Relaxed crystal structures

K2CeAg2S4 (C2/m), relaxed in r2SCAN+rVV10:
{"group": "C2/m", "cell": {"a": 14.85, "b": 4.103, "c": 7.583, "beta": 110.71}, "sites": [["K", "4i", 0.1354, 0, 0.5667], ["Ag", "4i", 0.32, 0, 0.0165], ["Ce", "2a", 0, 0, 0], ["S", "4i", 0.1954, 0, 0.1987], ["S", "4i", 0.4906, 0, 0.2406]]}

KTaS3 (P63mc), relaxed in r2SCAN+rVV10:
{"group": "P6_3mc", "cell": {"a": 6.924, "c": 5.974}, "sites": [["K", "2b", "1/3", "2/3", 0.75], ["Ta", "2a", 0, 0, 0.0524], ["S", "6c", 0.1638, 0.8362, 0.2573]]}

KAgHgS2 (I-4m2), relaxed in r2SCAN+rVV10:
{"group": "I-4m2", "cell": {"a": 4.159, "c": 13.654}, "sites": [["K", "2a", 0, 0, 0], ["Ag", "2c", 0, 0.5, 0.25], ["Hg", "2d", 0, 0.5, 0.75], ["S", "4e", 0, 0, 0.3723]]}

KTaS3 (Pna21), relaxed in r2SCAN+rVV10:
{"group": "Pna2_1", "cell": {"a": 12.002, "b": 6.949, "c": 5.96}, "sites": [["K", "4a", 0.1708, 0.0023, 0], ["Ta", "4a", 0.0035, 0.4471, 0.277], ["S", "4a", 0.0805, 0.227, 0.5031], ["S", "4a", 0.0849, 0.7251, 0.4786], ["S", "4a", 0.1579, 0.5034, -0.0048]]}

KTaS3 (P21), relaxed in r2SCAN+rVV10:
{"group": "P2_1", "cell": {"a": 6.945, "b": 5.962, "c": 6.961, "beta": 120.69}, "sites": [["K", "2a", 0.3426, 0, 0.6806], ["Ta", "2a", 0.005, 0.2783, 0.9482], ["S", "2a", 0.161, 0.5028, 0.8072], ["S", "2a", 0.1704, 0.4784, 0.3103], ["S", "2a", 0.3172, 0.9976, 0.1663]]}

KTaS3 (Cmc21), relaxed in r2SCAN:
{"group": "Cmc2_1", "cell": {"a": 7.024, "b": 12.559, "c": 6.352}, "sites": [["K", "4a", 0, 0.193, 0], ["Ta", "4a", 0, 0.4516, 0.4169], ["S", "4a", 0, 0.2792, 0.4953], ["S", "8b", 0.2351, 0.4689, 0.1364]]}

KTaS3 (Cmc21), relaxed in r2SCAN+rVV10:
{"group": "Cmc2_1", "cell": {"a": 6.896, "b": 12.441, "c": 6.229}, "sites": [["K", "4a", 0, 0.1897, 0], ["Ta", "4a", 0, 0.4545, 0.3832], ["S", "4a", 0, 0.2855, 0.4967], ["S", "8b", 0.2393, 0.4578, 0.0928]]}

KAg2VS4 (Pma2), relaxed in r2SCAN+rVV10:
{"group": "Pma2", "cell": {"a": 12.814, "b": 5.77, "c": 5.779}, "sites": [["K", "2c", 0.25, 0.2821, 0.71], ["V", "2a", 0, 0, -0.0077], ["Ag", "2a", 0, 0, 0.4916], ["Ag", "2b", 0, 0.5, 0.002], ["S", "4d", 0.1084, 0.2072, 0.201], ["S", "4d", 0.107, 0.7888, 0.7825]]}

KAg2NbS4 (Pma2), relaxed in r2SCAN+rVV10:
{"group": "Pma2", "cell": {"a": 13.004, "b": 5.895, "c": 5.897}, "sites": [["K", "2c", 0.25, 0.2833, 0.72], ["Nb", "2a", 0, 0, 0.0016], ["Ag", "2a", 0, 0, 0.5006], ["Ag", "2b", 0, 0.5, 0.008], ["S", "4d", 0.1087, 0.2197, 0.2205], ["S", "4d", 0.1077, 0.7792, 0.78]]}

KAg2VS4 (Ama2), relaxed in r2SCAN+rVV10:
{"group": "Ama2", "cell": {"a": 7.327, "b": 18.74, "c": 5.766}, "sites": [["K", "4b", 0.75, 0.1809, 0.165], ["V", "4b", 0.25, 0.119, -0.0751], ["Ag", "4a", 0, 0, -0.166], ["Ag", "4b", 0.25, 0.1217, 0.4242], ["S", "4b", 0.25, 0.0216, 0.1411], ["S", "4b", 0.25, 0.216, 0.1247], ["S", "8c", -0.0011, 0.1256, 0.7139]]}

KAg2VS4 (P2), relaxed in r2SCAN+rVV10:
{"group": "P2", "cell": {"a": 5.796, "b": 5.786, "c": 6.573, "beta": 109.37}, "sites": [["K", "1d", 0.5, 0.71, 0.5], ["V", "1a", 0, 0.0021, 0], ["Ag", "1a", 0, 0.5006, 0], ["Ag", "1c", 0.5, 0.0263, 0], ["S", "2e", 0.2883, 0.2105, 0.2282], ["S", "2e", 0.8671, 0.7932, 0.2159]]}
